Relaxed crystal structures

Cs2KAgF6 (Fm-3m), relaxed in r2SCAN:
{"group": "Fm-3m", "cell": {"a": 9.209}, "sites": [["Cs", "8c", 0.25, 0.25, 0.25], ["K", "4a", 0, 0, 0], ["Ag", "4b", 0.5, 0.5, 0.5], ["F", "24e", 0.2744, 0, 0]]}

K2AgCuF6 (Fm-3m), relaxed in r2SCAN:
{"group": "Fm-3m", "cell": {"a": 8.361}, "sites": [["K", "8c", 0.25, 0.25, 0.25], ["Ag", "4a", 0, 0, 0], ["Cu", "4b", 0.5, 0.5, 0.5], ["F", "24e", 0.2702, 0, 0]]}

K2AgCuF6 (Fm-3m), relaxed in HSE06:
{"group": "Fm-3m", "cell": {"a": 8.495}, "sites": [["K", "8c", 0.25, 0.25, 0.25], ["Ag", "4a", 0, 0, 0], ["Cu", "4b", 0.5, 0.5, 0.5], ["F", "24e", 0.2769, 0, 0]]}

K2CuFeF6 (I4/mmm), relaxed in r2SCAN:
{"group": "I4/mmm", "cell": {"a": 5.69, "c": 8.429}, "sites": [["K", "4d", 0, 0.5, 0.25], ["Cu", "2a", 0, 0, 0], ["Fe", "2b", 0, 0, 0.5], ["F", "4e", 0, 0, 0.2692], ["F", "8h", 0.2503, 0.2503, 0]]}

K2MnF6 (Fm-3m), relaxed in r2SCAN:
{"group": "Fm-3m", "cell": {"a": 8.118}, "sites": [["K", "8c", 0.25, 0.25, 0.25], ["Mn", "4a", 0, 0, 0], ["F", "24e", 0.2227, 0, 0]]}

K2CuCrF6 (Fm-3m), relaxed in r2SCAN:
{"group": "Fm-3m", "cell": {"a": 8.153}, "sites": [["K", "8c", 0.25, 0.25, 0.25], ["Cu", "4a", 0, 0, 0], ["Cr", "4b", 0.5, 0.5, 0.5], ["F", "24e", 0.2632, 0, 0]]}

K2AgFeF6 (Fm-3m), relaxed in r2SCAN:
{"group": "Fm-3m", "cell": {"a": 8.568}, "sites": [["K", "8c", 0.25, 0.25, 0.25], ["Ag", "4a", 0, 0, 0], ["Fe", "4b", 0.5, 0.5, 0.5], ["F", "24e", 0.2745, 0, 0]]}

K2CuAuF6 (I4/mmm), relaxed in r2SCAN:
{"group": "I4/mmm", "cell": {"a": 6.048, "c": 8.364}, "sites": [["K", "4d", 0, 0.5, 0.25], ["Cu", "2a", 0, 0, 0], ["Au", "2b", 0, 0, 0.5], ["F", "4e", 0, 0, 0.2563], ["F", "8h", 0.2218, 0.2218, 0]]}

K2AgCuF6 (I4/mmm), relaxed in r2SCAN:
{"group": "I4/mmm", "cell": {"a": 5.934, "c": 8.299}, "sites": [["K", "4d", 0, 0.5, 0.25], ["Ag", "2a", 0, 0, 0], ["Cu", "2b", 0, 0, 0.5], ["F", "4e", 0, 0, 0.2681], ["F", "8h", 0.2711, 0.2711, 0]]}

K2AgCuF6 (P4/mmm), relaxed in r2SCAN:
{"group": "P4/mmm", "cell": {"a": 4.16, "c": 8.557}, "sites": [["Ag", "1a", 0, 0, 0], ["Cu", "1b", 0, 0, 0.5], ["K", "2h", 0.5, 0.5, 0.2673], ["F", "2f", 0, 0.5, 0], ["F", "2e", 0, 0.5, 0.5], ["F", "2g", 0, 0, 0.2825]]}

K2AgCuF6 (R3), relaxed in r2SCAN:
{"group": "R3", "cell": {"a": 6.135, "c": 14.154}, "sites": [["Cu", "3a", 0, 0, 0], ["K", "3a", 0, 0, 0.4986], ["K", "3a", 0, 0, 0.2407], ["Ag", "3a", 0, 0, 0.7706], ["F", "9b", 0.2489, 0.2627, 0.077], ["F", "9b", 0.7747, 0.734, 0.921]]}
